Relaxed structures: Imma MgB7(011) on I4/mmm Ba2PbO4(110)

1 cell of MgB7(011) on 1 of Ba2PbO4(110), with [100] along [1-10]; the film is strained by +2.4% and +0.4% in the plane and −0.4% along its normal. The learned potential PET-MAD placed the film on the substrate, for up to three pairs of terminations. DFT then relaxed up to 6 Å on each side of the interface, with the rest of the substrate held and the rest of the film rigid, and the same atoms of each slab alone.

The interface (84 B, 12 Ba, 12 Mg, 24 O and 6 Pb atoms), relaxed in r2SCAN+rVV10:
138
Lattice="6.0957 0 0 -3.0479 6.6224 0 0 0 50.4" pbc="T T F"
O 1.032 0.002 6.977
Pb -0.179 6.62 8.001
O 3.252 2.075 8.061
O 0.204 4.543 8.053
Ba -0.055 1.981 8.168
Ba 2.993 4.64 8.169
O 1.633 6.62 9.45
O -1.321 6.62 9.817
O -0.03 2.16 11.09
O 3.016 4.461 11.091
Pb -3.039 6.621 11.108
Ba 3.094 1.901 11.162
Ba 0.05 4.72 11.163
O 1.524 0 12.675
O 4.572 0 12.675
Pb 3.048 0 14.199
Ba 0 1.917 14.199
O 3.048 2.161 14.199
O 0 4.462 14.199
Ba 3.048 4.705 14.199
O 1.524 0 15.723
O 4.572 0 15.723
Pb 0 0 17.247
Ba 3.048 1.917 17.247
O 0 2.161 17.247
O 3.048 4.462 17.247
Ba 0 4.705 17.247
O 1.524 0 18.77
O 4.572 0 18.77
O -0.06 4.453 20.101
Ba 0.021 1.927 20.187
Ba 3.067 4.75 20.22
O 3.047 2.108 20.268
Pb -0.008 6.555 20.328
O 1.481 6.343 21.93
O -1.575 6.487 21.901
O -0.137 2.313 22.702
Ba 3.172 2.113 22.92
Pb -0.028 0.229 23.454
Ba -0.044 4.659 23.516
O 3.353 4.433 23.809
O 2.177 0.74 24.778
Mg 3.137 4.227 25.742
B 5.833 0.05 25.871
B 2.134 1.806 25.851
B -1.461 6.579 25.871
B -0.747 1.871 25.989
B 0.662 2.832 26.089
B 3.74 2.052 26.658
B 0.654 1.208 26.783
B -0.292 5.799 26.888
B 1.557 5.842 26.865
B 0.661 4.277 27.078
B 3.678 0.462 27.687
B 3.703 3.811 28.095
B -0.839 4.66 28.11
B 2.139 4.68 28.104
Mg -0.867 2.246 28.304
Mg 2.174 2.235 28.267
B 0.646 0.639 28.512
B -0.847 6.398 28.539
B 2.139 6.415 28.528
B 0.654 3.982 28.918
B 3.695 0.175 29.534
B 3.692 3.239 29.829
B -0.287 5.247 29.776
B 1.591 5.252 29.771
B 0.655 2.441 29.863
B 3.699 1.549 30.59
B -0.901 2.623 30.708
B 2.203 2.623 30.708
Mg 0.651 0.299 30.779
B -1.455 4.381 30.854
B 2.756 4.381 30.854
B 2.756 1.708 32.129
B 4.641 1.708 32.129
Mg 0.65 5.787 32.201
B -0.901 3.466 32.275
B 2.203 3.466 32.275
B 3.699 4.541 32.394
B 3.699 2.849 33.147
B 0.651 3.644 33.124
B -0.294 0.845 33.224
B 1.596 0.845 33.224
B -2.397 5.928 33.453
B 0.651 2.115 34.078
B 0.651 5.429 34.495
B -0.9 6.307 34.458
B 2.202 6.308 34.458
Mg -0.873 3.864 34.675
Mg 2.175 3.863 34.674
B 2.148 1.419 34.891
B 5.25 1.419 34.891
B 3.699 2.298 34.854
B -2.397 5.612 35.271
B 0.651 1.8 35.897
B 1.596 0.259 36.124
B 5.802 0.26 36.125
B 3.699 4.083 36.225
B 0.651 4.877 36.202
B 0.651 3.186 36.955
Mg 3.699 1.936 37.145
B -0.845 4.26 37.074
B 2.147 4.26 37.074
B -0.292 6.018 37.22
B 1.593 6.018 37.22
B -0.291 3.345 38.495
B 1.593 3.345 38.495
Mg 0.65 0.802 38.567
B -0.845 5.103 38.641
B 2.147 5.103 38.64
B 0.651 6.178 38.76
B 0.651 4.493 39.5
B -2.398 5.326 39.515
B 2.763 2.464 39.571
B 4.636 2.464 39.573
B 3.699 0.914 39.835
B 3.699 3.75 40.422
B 0.651 0.418 40.788
B 2.209 1.304 40.827
B 5.188 1.303 40.828
B 0.651 3.84 41.124
Mg -0.856 5.462 41.104
Mg 2.155 5.465 41.103
B -0.917 3.035 41.228
B 2.222 3.037 41.225
B 3.697 0.638 41.674
B 3.7 3.46 42.268
B 2.774 1.912 42.496
B 4.623 1.913 42.496
B -2.396 6.527 42.549
B 0.652 5.779 42.831
B 3.697 4.932 43.173
Mg 0.675 3.332 43.321
B -0.215 1.096 43.44
B 1.516 1.094 43.446
B 2.286 5.944 43.396
B -0.978 5.957 43.396

The slab of I4/mmm Ba2PbO4(110) alone (12 Ba, 24 O and 6 Pb atoms), relaxed in r2SCAN+rVV10:
42
Lattice="6.0957 0 0 -3.0479 6.6224 0 0 0 30.72" pbc="T T F"
O 1.032 0.002 6.613
Pb -0.179 6.62 7.637
O 3.252 2.075 7.698
O 0.204 4.543 7.69
Ba -0.055 1.981 7.805
Ba 2.993 4.64 7.805
O 1.633 6.62 9.087
O -1.321 6.62 9.453
O -0.03 2.16 10.727
O 3.016 4.461 10.727
Pb -3.039 6.621 10.745
Ba 3.094 1.901 10.799
Ba 0.05 4.72 10.799
O 1.524 0 12.311
O 4.572 0 12.311
Pb 3.048 0 13.835
Ba 0 1.917 13.835
O 3.048 2.161 13.835
O 0 4.462 13.835
Ba 3.048 4.705 13.835
O 1.524 0 15.359
O 4.572 0 15.359
Pb 0 0 16.883
Ba 3.048 1.917 16.883
O 0 2.161 16.883
O 3.048 4.462 16.883
Ba 0 4.705 16.883
O 1.524 0 18.407
O 4.572 0 18.407
Ba 0.055 1.894 19.914
Ba 3.105 4.726 19.913
O 3.016 2.159 19.97
O -0.034 4.461 19.966
Pb 0.007 6.621 19.959
O 1.705 6.618 21.26
O -1.427 6.621 21.598
Ba 2.99 1.974 22.896
Ba -0.057 4.648 22.898
O 0.202 2.079 22.97
O 3.252 4.543 22.976
Pb 5.912 -0.001 23.05
O 4.099 0.001 24.094

The strained slab of Imma MgB7(011) alone (84 B and 12 Mg atoms), relaxed in r2SCAN+rVV10:
96
Lattice="6.0957 0 0 -3.0479 6.6224 0 0 0 30.72" pbc="T T F"
B -1.556 6.493 6.53
B 2.845 6.495 6.529
B -0.73 1.683 6.553
B 2.02 1.69 6.553
Mg 3.686 4.281 6.652
B 0.646 2.715 6.862
B 3.693 1.76 7.017
B 0.647 1.047 7.484
B -0.287 5.737 7.505
B 1.577 5.737 7.505
B 0.644 4.196 7.782
B 3.693 0.39 8.316
B -0.827 4.651 8.799
B 2.116 4.651 8.799
Mg -0.89 2.248 8.872
Mg 2.18 2.247 8.873
B 3.692 3.897 8.94
B 0.644 0.653 9.241
B -0.85 6.397 9.186
B 2.14 6.396 9.188
B 0.645 3.947 9.623
B 3.693 0.157 10.192
B 0.645 2.384 10.515
B 3.693 3.18 10.536
B -0.291 5.23 10.452
B 1.579 5.23 10.452
B 3.692 1.515 11.272
B -0.907 2.589 11.391
B 2.197 2.589 11.391
Mg 0.645 0.265 11.462
B -1.461 4.348 11.537
B 2.75 4.348 11.537
B 2.75 1.674 12.812
B 4.635 1.675 12.812
Mg 0.644 5.753 12.884
B -0.907 3.433 12.957
B 2.197 3.433 12.957
B 3.692 4.507 13.077
B 3.692 2.816 13.829
B 0.644 3.61 13.807
B -0.3 0.811 13.906
B 1.589 0.811 13.907
B -2.404 5.894 14.135
B 0.645 2.081 14.761
B -0.906 6.274 15.14
B 2.196 6.274 15.14
B 0.645 5.396 15.178
Mg -0.879 3.83 15.357
Mg 2.168 3.83 15.357
B 3.692 2.264 15.536
B 2.141 1.385 15.573
B 5.244 1.386 15.573
B -2.404 5.578 15.953
B 0.645 1.766 16.579
B 1.589 0.226 16.807
B 5.795 0.226 16.807
B 3.692 4.049 16.907
B 0.645 4.843 16.884
B 0.645 3.152 17.637
Mg 3.693 1.902 17.827
B -0.851 4.226 17.756
B 2.141 4.226 17.756
B -0.298 5.984 17.902
B 1.587 5.984 17.902
Mg 0.644 0.768 19.249
B -0.298 3.311 19.177
B 1.587 3.312 19.177
B -0.851 5.069 19.323
B 2.14 5.069 19.323
B 0.644 6.144 19.442
B 0.644 4.459 20.182
B -2.404 5.292 20.198
B 2.756 2.43 20.254
B 4.63 2.43 20.255
B 3.692 0.88 20.517
B 3.693 3.716 21.104
B 0.645 0.384 21.47
B 2.202 1.27 21.509
B 5.182 1.269 21.511
B 0.644 3.806 21.806
Mg -0.862 5.429 21.787
Mg 2.149 5.431 21.785
B -0.923 3.002 21.91
B 2.215 3.003 21.907
B 3.691 0.604 22.357
B 3.694 3.426 22.95
B 2.768 1.879 23.178
B 4.617 1.879 23.178
B -2.402 6.494 23.231
B 0.646 5.745 23.514
B 3.69 4.898 23.856
Mg 0.668 3.298 24.003
B -0.222 1.063 24.122
B 1.509 1.061 24.129
B -0.984 5.923 24.079
B 2.28 5.91 24.078
